Relaxed crystal structures

BiCuMg30O32 (P4/mmm), relaxed in HSE06:
{"group": "P4/mmm", "cell": {"a": 8.509, "c": 8.508}, "sites": [["Bi", "1a", 0, 0, 0], ["Cu", "1c", 0.5, 0.5, 0], ["Mg", "1b", 0, 0, 0.5], ["Mg", "1d", 0.5, 0.5, 0.5], ["Mg", "2e", 0, 0.5, 0.5], ["Mg", "2f", 0, 0.5, 0], ["Mg", "4j", 0.2607, 0.2607, 0], ["Mg", "4k", 0.252, 0.252, 0.5], ["Mg", "8s", 0.2586, 0, 0.2568], ["Mg", "8t", 0.2536, 0.5, 0.2489], ["O", "2g", 0, 0, 0.2667], ["O", "2h", 0.5, 0.5, 0.2642], ["O", "4i", 0, 0.5, 0.2546], ["O", "4l", 0.2651, 0, 0], ["O", "4m", 0.2516, 0, 0.5], ["O", "4n", 0.2386, 0.5, 0], ["O", "4o", 0.2483, 0.5, 0.5], ["O", "8r", 0.2493, 0.2493, 0.2492]]}

AgBiOTe (P4/nmm), relaxed in HSE06:
{"group": "P4/nmm", "origin": 2, "cell": {"a": 4.09, "c": 10.073}, "sites": [["Ag", "2a", 0.75, 0.25, 0], ["Bi", "2c", 0.25, 0.25, 0.3826], ["O", "2b", 0.75, 0.25, 0.5], ["Te", "2c", 0.25, 0.25, 0.7959]]}

BaBi2O4 (C2/m), relaxed in HSE06:
{"group": "C2/m", "cell": {"a": 21.004, "b": 4.393, "c": 7.003, "beta": 101.38}, "sites": [["Ba", "4i", 0.2482, 0, 0.2505], ["Bi", "4i", 0.094, 0, 0.8608], ["Bi", "4i", 0.4067, 0, 0.746], ["O", "4i", 0.1012, 0, 0.1672], ["O", "4i", 0.1899, 0, 0.8646], ["O", "4i", 0.3115, 0, 0.6246], ["O", "4i", 0.4058, 0, 0.0477]]}

BaBi2O4 (C2/m), relaxed in HSEsol:
{"group": "C2/m", "cell": {"a": 20.081, "b": 4.352, "c": 6.842, "beta": 100.67}, "sites": [["Ba", "4i", 0.2466, 0, 0.2506], ["Bi", "4i", 0.089, 0, 0.8544], ["Bi", "4i", 0.4138, 0, 0.7436], ["O", "4i", 0.0946, 0, 0.1661], ["O", "4i", 0.189, 0, 0.8625], ["O", "4i", 0.3148, 0, 0.623], ["O", "4i", 0.4116, 0, 0.0508]]}

Ba4BiInO8 (Cmmm), relaxed in HSE06:
{"group": "Cmmm", "cell": {"a": 6.013, "b": 13.253, "c": 6.017}, "sites": [["Ba", "4i", 0, 0.3558, 0], ["Ba", "4j", 0, 0.1472, 0.5], ["Bi", "2a", 0, 0, 0], ["In", "2c", 0.5, 0, 0.5], ["O", "4i", 0, 0.1587, 0], ["O", "4j", 0, 0.3393, 0.5], ["O", "8o", 0.2455, 0, 0.2422]]}

Ba4BiInO8 (C2/m), relaxed in HSE06:
{"group": "C2/m", "cell": {"a": 13.224, "b": 6.008, "c": 6.049, "beta": 90.3}, "sites": [["Ba", "4i", 0.1473, 0, 0.5049], ["Ba", "4i", 0.3556, 0, 0.013], ["Bi", "2a", 0, 0, 0], ["In", "2d", 0, 0.5, 0.5], ["O", "4i", 0.1585, 0, 0.9768], ["O", "4i", 0.3396, 0, 0.4687], ["O", "8j", 0.0086, 0.2454, 0.242]]}
